Relaxed structures from a DFT study of a regular O atom near the interface of amorphous Al2O3 on amorphous InGaZnO4

They can include metastable forms and reference structures, such as a clean host or a free molecule. Learned potentials proposed many of the starting structures, and made any amorphous part.

A reaction's end (Al52Ga20HIn20O158Zn20, charge +1), relaxed in r2SCAN:
271
Lattice="11 0 0 0 11 0 0 0 25.6374" pbc="T T T"
Ga 8.349 3.694 0.196
O 7.636 9.515 0.23
Al 0.946 0.719 0.311
O 0.383 9.992 0.32
Zn 6.893 0.254 0.616
In 2.671 3.971 0.563
O 5.781 7.202 0.681
Zn 3.83 0.433 0.78
O 9.004 5.28 1.014
Ga 5.762 5.297 1.094
In 10.961 6.077 1.096
In 3.663 7.524 1.087
O 1.41 7.62 1.069
In 9.441 9.085 1.146
O 5.806 3.216 1.166
O 3.904 5.418 1.334
O 3.031 2.148 1.584
O 9.046 2.628 1.577
O 3.343 9.691 1.626
Zn 10.917 2.889 1.656
O 0.612 1.048 2.033
Zn 1.512 9.382 1.979
O 5.546 0.309 2.086
O 0.931 4.426 2.184
O 9.7 7.46 2.545
Ga 5.785 2.07 2.55
O 8.927 10.531 2.611
O 6.455 5.524 2.875
Zn 8.488 5.708 2.885
O 4.402 7.669 3.124
Ga 10.488 0.258 3.253
Ga 2.827 1.953 3.399
Zn 8.812 2.783 3.507
In 4.384 9.85 3.494
O 0.457 9.63 3.568
O 1.159 6.688 3.702
O 7.146 1.89 3.767
O 4.594 2.63 3.87
Zn 5.037 4.657 4.003
Ga 1.361 4.827 3.972
Ga 10.773 7.857 4.018
O 2.961 0.288 4.12
O 9.299 4.482 4.221
Zn 2.985 7.065 4.327
In 6.153 7.332 4.304
O 6.23 9.421 4.316
O 1.661 2.944 4.369
In 7.657 10.91 4.417
O 10.029 1.449 4.547
O 3.234 5.126 4.56
O 8.007 6.91 5.086
Zn 1.713 10.099 5.055
O 3.103 8.789 5.17
Ga 5.698 2.329 5.506
O 6.215 4.121 5.508
Zn 0.08 2.806 5.641
O 10.737 8.024 5.806
O 8.949 10.101 5.827
O 0.808 4.806 5.854
In 8.291 4.963 5.96
O 6.662 0.888 6.062
O 5.131 6.766 6.1
In 2.76 3.928 6.321
O 4.113 2.224 6.554
In 8.769 8.187 6.737
Zn 0.337 6.42 6.763
O 0.989 10.646 6.768
In 3.994 8.223 6.993
In 9.946 0.431 7.064
Zn 2.749 0.824 7.109
O 9.704 2.557 7.123
O 1.459 2.445 7.169
Zn 5.643 5.323 7.37
O 9.459 6.196 7.412
O 4.22 10.321 7.388
O 1.853 7.531 7.603
O 7.422 4.423 7.793
O 7.012 8.758 7.816
Ga 0.9 9.121 7.847
In 6.384 10.796 7.797
O 3.966 4.446 7.959
O 8.372 0.362 8.492
Ga 4.346 2.673 8.513
O 10.177 8.886 8.48
O 6.014 1.873 8.644
In 8.023 2.552 8.55
In 0.218 3.059 8.771
Zn 8.522 5.515 9.034
O 3.293 1.126 9.097
O 4.224 8.251 9.114
O 10.867 0.991 9.271
O 5.923 6.046 9.277
O 1.955 9.675 9.342
Ga 3.865 10.142 9.293
Zn 2.255 7.513 9.589
O 9.436 3.831 9.661
In 6.328 8.093 9.675
O 5.648 10.391 9.946
Zn 1.577 0.484 9.959
O 1.636 3.908 10.001
Ga 9.988 7.941 10.098
O 8.316 7.08 10.221
O 4.489 3.379 10.363
Ga 4.694 5.242 10.355
O 0.469 6.928 10.398
In 9.318 0.211 10.473
Zn 5.962 1.393 10.564
O 7.891 1.758 10.687
O 3.182 6.334 10.786
Ga 2.824 2.993 11.159
O 9.731 9.361 11.301
O 2.062 1.387 11.56
In 1.186 5.33 11.619
In 9.125 3.064 11.713
O 3.426 9.328 11.757
O 5.406 5.882 12.03
Zn 7.493 6.378 11.985
Ga 4.225 7.471 11.963
O 5.933 8.407 11.983
O 5.146 1.217 12.267
O 10.954 3.661 12.301
Zn 5.084 10.296 12.257
O 10.051 1.007 12.435
O 8.095 4.666 12.471
O 2.784 4.158 12.562
Ga 0.849 1.264 12.903
Ga 9.804 8.946 13.117
Ga 2.297 9.125 13.237
O 8.317 7.773 13.268
Zn 4.322 4.839 13.423
O 0.548 8.292 13.393
O 3.228 7.365 13.479
O 0.553 5.629 13.645
Ga 5.949 2.011 13.668
O 7.815 2.209 13.749
Ga 6.697 8.455 13.802
O 1.506 10.767 13.775
O 5.857 3.811 14.024
O 6.283 10.217 14.038
Al 0.022 4.012 14.098
Al 7.706 4.099 14.091
O 0.706 2.356 14.345
Al 0.638 7.017 14.636
O 9.518 9.999 14.597
In 9.324 1.111 14.775
O 9.384 3.853 14.874
O 3.101 9.275 15.043
O 7.419 5.617 15.06
O 5.701 7.636 15.225
O 4.1 5.714 15.309
Al 3.622 7.544 15.289
O 5.324 1.462 15.358
Al 1.909 10.482 15.509
O 10.208 7.288 15.616
Al 6.191 10.948 15.646
O 3.028 3.399 15.737
O 1.964 6.805 15.734
Al 5.784 5.745 15.839
Al 1.352 2.52 16.049
O 0.658 4.267 15.991
Al 2.437 5.063 16.034
Al 8.646 6.526 16.01
Al 9.823 9.025 16.114
O 7.827 0.353 16.208
O 2.195 1.002 16.255
Al 4.576 2.796 16.336
O 8.156 8.273 16.314
O 0.494 9.702 16.302
O 10.474 1.904 16.53
Al 9.749 3.605 16.688
O 5.698 4.145 16.772
O 5.529 9.78 16.777
Al 6.499 8.247 16.924
O 8.904 5.203 17.199
O 8.027 2.874 17.255
O 3.94 7.701 17.267
O 6.603 6.426 17.389
Al 7.231 4.4 17.628
O 2.743 10.214 17.71
Al 7.875 1.205 17.752
O 4.244 1.961 17.842
O 2.499 5.225 17.812
Al 4.186 9.344 17.823
O 1.515 2.607 18.02
Al 1.008 9.629 18.004
Al 2.606 1.075 18.084
Al 2.702 6.9 18.285
O 10.142 9.123 18.399
O 10.304 3.555 18.499
O 1.355 7.996 18.518
O 6.453 0.588 18.613
Al 10.857 1.815 18.603
Al 1.142 4.329 18.625
O 9.286 0.854 18.748
O 6.747 8.557 18.7
O 0.841 0.227 18.79
O 0.113 5.783 18.86
Al 7.204 6.845 19.144
Al 9.447 5.098 19.212
Al 10.698 7.477 19.231
O 7.454 4.82 19.34
O 8.944 6.895 19.338
Al 5.06 1.578 19.373
O 4.555 9.405 19.618
Al 9.47 10.309 19.566
O 3.32 0.948 19.843
Al 6.378 10.036 19.756
O 3.42 6.786 19.912
O 5.873 2.931 20.315
O 1.876 4.259 20.318
O 5.93 6.477 20.343
O 0.447 1.917 20.436
O 8.001 10.19 20.47
Al 0.979 0.212 20.682
Al 4.811 7.826 20.718
O 5.572 0.456 20.845
Al 6.118 4.725 20.768
O 2.091 9.788 20.838
O 9.768 4.741 20.94
Al 3.75 10.545 20.893
Al 2.928 5.512 21.029
O 0.138 7.509 20.959
O 10.476 10.318 20.974
Al 1.302 3.013 21.448
O 6.154 8.873 21.465
Al 6.474 1.849 21.633
O 4.351 4.636 21.637
Al 1.692 8.169 21.747
Al 0.045 5.812 21.81
O 3.603 8.211 22.015
O 8.134 2.396 22.104
Al 7.609 9.614 22.085
O 1.809 6.278 22.154
O 7.168 4.909 22.28
Al 8.851 4.218 22.381
O 2.679 2.442 22.494
O 0.982 0.424 22.565
O 0.434 3.943 22.628
Al 10.607 10.138 22.736
O 3.874 10.93 22.698
Al 4.1 3.418 22.904
O 9.068 9.038 22.912
O 7.059 0.122 23.026
O 5.587 2.459 23.053
O 9.798 5.992 23.076
Al 2.477 0.831 23.314
O 0.778 8.835 23.262
Al 8.262 1.471 23.613
Al 4.168 7.924 23.64
Al 6.589 5.776 23.724
O 5.035 6.452 23.659
Al 5.357 10.828 23.664
O 9.73 0.47 23.786
Al 9.291 7.478 23.779
H 10.426 1.102 24.07
O 9.271 3.57 24.115
O 7.599 7.179 24.21
O 5.401 9.145 24.243
Al 0.064 3.707 24.299
O 4.056 3.514 24.667
O 2.865 8.1 24.778
O 2.404 0.525 25.019
Al 5.696 2.693 24.997
Al 1.084 8.442 25.015
O 5.237 0.845 25.1
O 7.471 1.965 25.122
O 6.696 4.592 25.085
O 0.327 2.207 25.228
O 10.283 7.748 25.243
Al 6.602 8.251 25.214
O 0.971 4.857 25.253

A reaction's end (Al52Ga20HIn20O158Zn20, charge +1), relaxed in r2SCAN:
271
Lattice="11 0 0 0 11 0 0 0 25.6374" pbc="T T T"
O 7.596 9.461 0.2
O 0.282 9.907 0.229
Ga 8.319 3.725 0.298
In 2.579 3.938 0.505
Zn 6.985 0.235 0.719
Zn 3.594 0.521 0.729
O 5.717 7.16 0.679
Ga 5.696 5.269 1.092
O 8.974 5.311 1.073
In 3.586 7.496 1.093
O 1.389 7.704 1.135
In 9.415 9.057 1.073
O 5.828 3.202 1.177
In 10.958 6.118 1.189
O 3.842 5.372 1.311
O 3.065 2.188 1.645
O 9.095 2.646 1.601
Zn 10.995 2.874 1.632
O 3.345 9.778 1.591
O 0.414 0.951 1.747
Zn 1.471 9.617 1.862
O 0.94 4.445 2.179
O 5.798 0.268 2.33
O 8.782 10.596 2.434
O 9.638 7.513 2.538
Ga 5.796 2.098 2.583
O 6.395 5.524 2.871
Zn 8.438 5.782 2.946
Ga 10.357 0.284 3.088
O 4.293 7.671 3.101
Ga 2.83 2.012 3.446
Zn 8.856 2.862 3.509
O 0.38 9.704 3.49
In 4.264 9.852 3.5
O 1.048 6.696 3.69
O 7.174 2.053 3.803
O 4.587 2.656 3.896
Zn 4.984 4.673 3.99
Ga 1.333 4.854 3.979
Ga 10.727 7.952 3.982
O 2.88 0.33 4.122
In 7.371 10.904 4.137
O 9.35 4.542 4.249
Zn 2.868 7.097 4.292
In 6.031 7.3 4.303
O 1.616 2.989 4.371
O 6.028 9.366 4.448
O 10.1 1.453 4.476
O 3.198 5.167 4.568
O 7.924 6.88 5.012
Zn 1.588 10.176 5.038
O 2.947 8.821 5.128
Ga 5.68 2.405 5.525
O 6.168 4.203 5.529
O 8.769 10.05 5.467
Zn 0.111 2.953 5.675
O 10.649 8.112 5.776
O 6.55 0.869 5.928
O 0.841 4.909 5.899
In 8.278 4.971 5.967
O 5.036 6.816 6.126
In 2.773 4.05 6.403
In 9.757 0.545 6.476
O 4.108 2.321 6.597
In 8.658 8.23 6.6
O 0.816 10.749 6.725
Zn 0.278 6.529 6.756
In 3.865 8.291 6.946
O 9.687 2.633 7.003
Zn 2.699 0.93 7.13
O 1.465 2.529 7.191
O 4.111 10.398 7.317
Zn 5.639 5.394 7.376
O 9.396 6.291 7.395
O 1.732 7.685 7.613
In 6.325 10.815 7.668
O 7.406 4.435 7.793
O 7.02 8.807 7.794
Ga 0.8 9.296 7.896
O 3.99 4.512 8.034
O 8.413 0.411 8.123
In 8.063 2.55 8.494
O 6.056 1.873 8.631
Ga 4.393 2.715 8.558
O 10.095 9.04 8.604
In 0.233 3.05 8.824
Zn 8.51 5.515 9.028
O 3.306 1.175 9.14
O 4.176 8.328 9.056
Ga 3.851 10.224 9.229
O 5.921 6.117 9.267
O 1.928 9.769 9.352
O 10.93 1.112 9.544
O 9.408 3.798 9.63
Zn 2.246 7.613 9.581
In 6.292 8.151 9.659
O 5.679 10.391 9.806
O 1.717 3.894 9.989
In 9.335 10.911 9.96
Zn 1.62 0.512 10.15
Ga 9.979 7.892 10.118
O 8.309 7.067 10.224
Ga 4.692 5.287 10.338
O 4.554 3.418 10.378
O 0.486 6.925 10.369
Zn 6.09 1.266 10.545
O 8.045 1.485 10.574
O 3.199 6.415 10.764
Ga 2.895 2.994 11.178
O 9.764 9.368 11.279
In 1.255 5.343 11.573
O 2.174 1.407 11.722
In 9.16 2.838 11.693
O 3.382 9.382 11.82
O 5.439 5.937 12.011
Zn 7.523 6.274 11.962
Ga 4.225 7.521 11.97
O 5.894 8.497 11.955
O 10.938 3.711 12.149
O 5.222 1.231 12.238
O 8.132 4.535 12.399
Zn 5.009 10.337 12.385
O 2.859 4.232 12.513
O 10.133 1.133 12.788
Ga 0.954 1.307 13.079
Ga 9.801 8.922 13.069
O 8.304 7.742 13.199
Ga 2.287 9.142 13.315
Zn 4.361 4.9 13.425
O 0.556 8.271 13.399
O 3.262 7.374 13.505
Ga 5.938 2.047 13.683
O 0.646 5.58 13.659
O 7.794 2.203 13.787
Ga 6.7 8.447 13.756
Al 10.995 3.993 13.894
O 1.507 10.769 13.923
O 5.877 3.85 14.017
Al 7.758 4.074 14.061
O 6.267 10.203 14.059
O 0.992 2.62 14.348
O 9.481 9.937 14.546
Al 0.675 6.978 14.632
In 9.311 1.067 14.786
O 9.48 3.869 14.841
O 7.473 5.59 15.04
O 3.11 9.256 15.101
O 5.752 7.63 15.22
O 4.144 5.718 15.336
Al 3.661 7.534 15.317
O 5.334 1.461 15.374
O 10.216 7.235 15.571
O 1.989 6.792 15.75
Al 1.939 10.453 15.656
Al 6.204 10.942 15.662
O 3.079 3.418 15.845
Al 5.84 5.708 15.832
Al 8.664 6.489 16.043
Al 9.828 8.974 15.992
Al 1.402 2.55 16.104
Al 2.502 5.078 16.102
O 7.85 0.299 16.23
O 2.24 1.019 16.302
O 10.536 1.885 16.449
Al 4.611 2.773 16.405
O 0.71 4.281 16.394
O 8.21 8.247 16.363
O 0.443 9.678 16.377
Al 9.845 3.59 16.676
O 5.754 4.114 16.78
O 5.546 9.777 16.798
Al 6.527 8.238 16.929
O 8.084 2.808 17.223
O 8.932 5.152 17.203
O 3.978 7.701 17.283
O 6.653 6.412 17.372
Al 7.293 4.319 17.623
O 2.718 10.183 17.699
Al 7.927 1.156 17.777
Al 4.195 9.345 17.839
O 4.309 1.929 17.919
O 2.613 5.249 17.868
Al 2.65 1.067 18.135
O 1.544 2.551 18.114
Al 0.963 9.585 18.082
Al 2.76 6.914 18.328
O 10.295 3.503 18.534
Al 1.134 4.352 18.459
O 1.392 7.97 18.588
O 10.209 9.107 18.642
O 6.512 0.547 18.659
Al 10.897 1.812 18.694
O 6.764 8.523 18.715
O 9.336 0.832 18.796
O 0.856 0.197 18.861
O 0.11 5.772 18.861
Al 7.215 6.804 19.142
Al 9.467 5.052 19.223
O 7.473 4.742 19.334
Al 10.7 7.447 19.298
O 8.946 6.839 19.37
Al 5.132 1.529 19.46
O 4.559 9.373 19.631
Al 9.5 10.324 19.703
Al 6.404 9.985 19.779
O 3.337 0.9 19.896
O 3.472 6.794 19.945
O 1.883 4.305 20.264
O 5.962 6.409 20.348
O 5.985 2.816 20.447
O 0.482 1.904 20.526
O 8.008 10.172 20.543
Al 1.016 0.194 20.685
Al 4.849 7.78 20.736
Al 6.166 4.641 20.766
O 5.579 0.367 20.884
O 9.791 4.706 20.956
Al 2.963 5.499 21.012
O 0.126 7.483 21.03
O 2.094 9.805 20.951
Al 3.801 10.501 20.955
O 10.471 10.422 21.156
Al 1.384 3.082 21.398
O 6.182 8.794 21.468
O 4.385 4.595 21.606
Al 6.588 1.677 21.804
Al 0.079 5.77 21.817
Al 1.699 8.156 21.795
O 3.627 8.226 22.029
Al 7.569 9.595 22.148
O 8.262 2.322 22.22
O 1.85 6.267 22.157
O 7.194 4.849 22.294
Al 8.867 4.167 22.378
O 2.739 2.47 22.464
O 1.057 0.52 22.607
O 0.497 3.944 22.631
H 0.402 1.212 22.798
O 3.912 10.934 22.779
Al 4.173 3.419 22.91
Al 10.503 10.072 22.9
O 7.016 0.095 23.033
O 9.024 8.982 22.989
O 5.63 2.426 23.126
O 9.826 5.887 23.124
O 0.78 8.857 23.291
Al 2.616 0.931 23.377
O 5.015 6.381 23.634
Al 6.575 5.713 23.72
Al 4.156 7.864 23.65
Al 8.663 1.67 23.839
Al 9.266 7.38 23.805
Al 5.387 10.789 23.776
O 10.014 0.496 24.074
O 9.311 3.501 24.172
O 7.576 7.106 24.224
Al 0.093 3.93 24.316
O 5.381 9.08 24.256
O 4.043 3.441 24.679
O 2.835 8.025 24.773
O 2.188 0.539 24.988
Al 5.72 2.633 25.027
Al 1.057 8.374 25.033
O 6.694 4.554 25.095
O 5.202 0.799 25.227
O 7.515 1.917 25.187
O 0.991 5.12 25.226
O 10.275 7.652 25.236
Al 6.572 8.188 25.226
O 0.555 2.534 25.303
Al 0.485 0.722 25.542

A reaction's end (Al52Ga20HIn20O158Zn20, charge +1), relaxed in r2SCAN:
271
Lattice="11 0 0 0 11 0 0 0 25.6374" pbc="T T T"
Ga 8.421 3.804 0.215
O 7.623 9.466 0.175
O 0.32 9.886 0.309
In 2.622 4.006 0.492
Zn 3.55 0.555 0.712
O 5.805 7.163 0.659
Zn 6.943 0.179 0.78
Ga 5.745 5.276 1.102
O 9.052 5.364 1.091
In 3.668 7.537 1.061
O 1.47 7.714 1.149
In 9.423 9.071 1.105
O 5.822 3.202 1.185
O 3.891 5.414 1.311
In 0.021 6.17 1.299
O 3.017 2.232 1.612
O 9.076 2.705 1.567
Zn 10.985 2.896 1.62
O 3.386 9.801 1.58
O 0.397 0.975 1.758
Zn 1.518 9.607 1.908
O 0.981 4.433 2.175
O 5.813 0.28 2.383
O 8.783 10.612 2.458
Ga 5.838 2.117 2.6
O 9.638 7.547 2.588
O 6.421 5.528 2.887
Zn 8.459 5.793 2.947
Ga 10.37 0.296 3.109
O 4.33 7.689 3.09
Ga 2.837 2.03 3.421
Zn 8.866 2.882 3.482
O 0.393 9.716 3.512
In 4.296 9.867 3.499
O 1.024 6.69 3.664
O 7.198 2.067 3.83
O 4.595 2.667 3.885
Zn 4.99 4.687 3.996
Ga 1.344 4.848 3.985
Ga 10.728 7.976 4.025
O 2.889 0.339 4.082
Zn 2.868 7.11 4.234
In 7.394 10.915 4.179
O 9.359 4.548 4.258
In 6.051 7.311 4.325
O 1.637 2.989 4.384
O 10.097 1.465 4.496
O 6.046 9.376 4.473
O 3.199 5.186 4.559
O 7.937 6.89 5.048
Zn 1.619 10.201 5.04
O 2.951 8.818 5.11
Ga 5.674 2.409 5.533
O 6.161 4.205 5.541
O 8.792 10.054 5.502
Zn 0.102 2.948 5.666
O 10.672 8.113 5.817
O 6.548 0.877 5.947
O 0.839 4.904 5.892
In 8.281 4.971 5.976
O 5.041 6.808 6.13
In 2.77 4.04 6.392
In 9.769 0.549 6.523
O 4.096 2.313 6.591
In 8.675 8.234 6.645
O 0.83 10.745 6.727
Zn 0.28 6.506 6.778
In 3.855 8.275 6.939
O 9.683 2.64 7.025
Zn 2.689 0.921 7.13
O 1.456 2.527 7.186
O 4.109 10.379 7.315
Zn 5.632 5.383 7.382
O 9.404 6.276 7.412
O 1.742 7.659 7.61
In 6.316 10.814 7.685
O 7.405 4.433 7.801
O 7.012 8.807 7.806
Ga 0.79 9.267 7.873
O 3.975 4.501 8.036
O 8.399 0.412 8.155
In 8.046 2.554 8.517
O 6.033 1.877 8.638
Ga 4.366 2.705 8.564
O 10.084 9.017 8.579
In 0.212 3.046 8.806
Zn 8.508 5.508 9.042
O 3.29 1.157 9.119
O 4.17 8.308 9.055
Ga 3.836 10.199 9.228
O 5.905 6.098 9.273
O 1.913 9.745 9.337
O 10.909 1.094 9.496
Zn 2.224 7.585 9.581
O 9.411 3.805 9.655
In 6.279 8.136 9.658
O 5.657 10.389 9.822
O 1.67 3.887 10.005
In 9.306 10.95 10.021
Zn 1.602 0.502 10.098
Ga 9.959 7.894 10.107
O 8.287 7.067 10.227
Ga 4.662 5.274 10.33
O 4.505 3.408 10.39
O 0.452 6.904 10.354
Zn 6.058 1.28 10.553
O 8.01 1.53 10.582
O 3.169 6.39 10.764
Ga 2.849 2.994 11.2
O 9.725 9.363 11.271
In 1.165 5.305 11.581
O 2.141 1.382 11.682
In 9.158 2.858 11.717
O 3.371 9.359 11.792
O 5.408 5.921 12.012
Zn 7.504 6.283 11.966
Ga 4.201 7.503 11.954
O 5.879 8.476 11.955
O 5.164 1.221 12.232
O 10.957 3.619 12.26
O 8.099 4.541 12.395
Zn 4.995 10.32 12.354
O 2.793 4.215 12.552
O 10.063 1.043 12.718
Ga 0.883 1.265 12.999
Ga 9.773 8.958 13.073
O 8.288 7.753 13.219
Ga 2.273 9.132 13.287
Zn 4.317 4.897 13.417
O 0.527 8.291 13.367
O 3.241 7.37 13.492
O 0.517 5.61 13.597
Ga 5.88 2.037 13.675
O 7.733 2.176 13.736
Ga 6.671 8.44 13.757
O 1.492 10.751 13.875
O 5.834 3.843 14.023
Al 7.716 4.047 14.043
Al 0.049 3.976 14.052
O 6.234 10.192 14.059
O 0.925 2.454 14.354
Al 0.632 6.991 14.583
O 9.466 9.966 14.564
In 9.285 1.108 14.76
O 9.407 3.748 14.824
O 7.452 5.57 15.029
O 3.083 9.248 15.097
O 5.729 7.604 15.221
O 4.094 5.704 15.346
Al 3.614 7.519 15.306
O 5.294 1.453 15.374
O 10.202 7.264 15.559
Al 1.897 10.45 15.605
O 1.942 6.784 15.7
Al 6.177 10.94 15.657
Al 5.803 5.687 15.803
O 3.043 3.412 15.85
O 0.631 4.274 16.004
Al 8.652 6.504 15.99
Al 9.813 8.993 16.008
Al 1.394 2.517 16.086
Al 2.394 5.059 16.064
O 7.817 0.346 16.218
O 2.224 0.982 16.322
O 8.184 8.249 16.345
Al 4.581 2.769 16.407
O 0.434 9.689 16.375
O 10.531 1.903 16.545
Al 9.829 3.62 16.651
O 5.736 4.105 16.775
O 5.535 9.758 16.797
Al 6.511 8.217 16.917
O 8.959 5.188 17.157
O 8.091 2.851 17.251
O 3.928 7.682 17.268
O 6.64 6.381 17.368
Al 7.293 4.375 17.586
Al 7.889 1.191 17.77
O 2.363 5.259 17.843
Al 4.181 9.324 17.832
O 2.702 10.149 17.756
O 4.275 1.928 17.92
O 1.541 2.594 18.06
Al 0.953 9.593 18.088
Al 2.616 1.044 18.151
Al 2.715 6.897 18.313
O 10.361 3.616 18.52
O 1.287 7.895 18.51
Al 10.876 1.823 18.595
O 10.169 9.14 18.606
O 6.481 0.551 18.658
O 6.766 8.497 18.707
O 0.845 0.234 18.838
O 9.299 0.886 18.787
Al 1.201 4.263 18.78
Al 7.225 6.786 19.123
O 7.479 4.739 19.321
O 8.983 6.796 19.3
Al 10.669 7.504 19.334
Al 9.418 4.997 19.361
Al 5.091 1.511 19.454
O 0.206 5.683 19.529
O 4.574 9.364 19.621
Al 9.484 10.373 19.673
Al 6.394 9.977 19.771
O 3.349 0.882 19.906
O 3.548 6.733 19.867
O 2.147 4.115 20.316
O 0.478 1.992 20.446
O 5.968 2.816 20.435
O 6.01 6.401 20.372
O 7.993 10.188 20.515
Al 0.977 0.265 20.721
Al 4.874 7.775 20.706
Al 6.151 4.639 20.79
O 5.582 0.35 20.911
O 2.052 9.79 20.85
Al 3.033 5.481 21.005
O 0.035 7.701 21.036
Al 3.753 10.449 20.971
O 9.559 4.679 21.113
O 10.43 10.483 21.105
O 6.216 8.773 21.45
Al 1.409 3.007 21.496
Al 0.094 5.857 21.509
O 4.435 4.606 21.68
Al 6.514 1.676 21.759
Al 1.648 8.227 21.773
O 1.856 6.373 21.949
O 3.656 8.282 21.978
Al 7.621 9.545 22.108
O 8.214 2.138 22.297
O 7.141 4.731 22.34
Al 8.713 3.868 22.397
O 1.02 0.51 22.548
O 2.753 2.443 22.543
O 0.601 4.149 22.505
O 3.876 10.912 22.797
Al 4.181 3.38 22.942
Al 10.651 10.248 22.86
O 9.097 9.079 22.955
O 7.054 0.005 23.116
O 5.61 2.334 23.14
O 10.277 6.21 23.133
Al 2.485 0.86 23.347
O 0.811 8.903 23.322
O 5.099 6.459 23.622
Al 4.18 7.906 23.608
Al 6.627 5.723 23.726
Al 8.375 1.133 23.805
Al 9.394 7.543 23.788
Al 5.341 10.799 23.796
Al 10.973 4.804 23.968
O 9.388 3.883 24.119
O 7.688 7.119 24.143
O 9.938 0.386 24.187
O 5.399 9.094 24.256
H 10.598 2.686 24.728
O 4.114 3.5 24.701
O 2.868 8.024 24.75
O 2.138 0.567 25.008
O 7.54 1.92 25.148
Al 5.751 2.624 25.059
O 6.748 4.584 25.122
Al 1.092 8.398 25.052
Al 6.628 8.175 25.162
O 5.218 0.79 25.268
O 0.365 2.461 25.279
O 1.042 5.174 25.27
O 10.3 7.692 25.304
Al 0.422 0.655 25.55
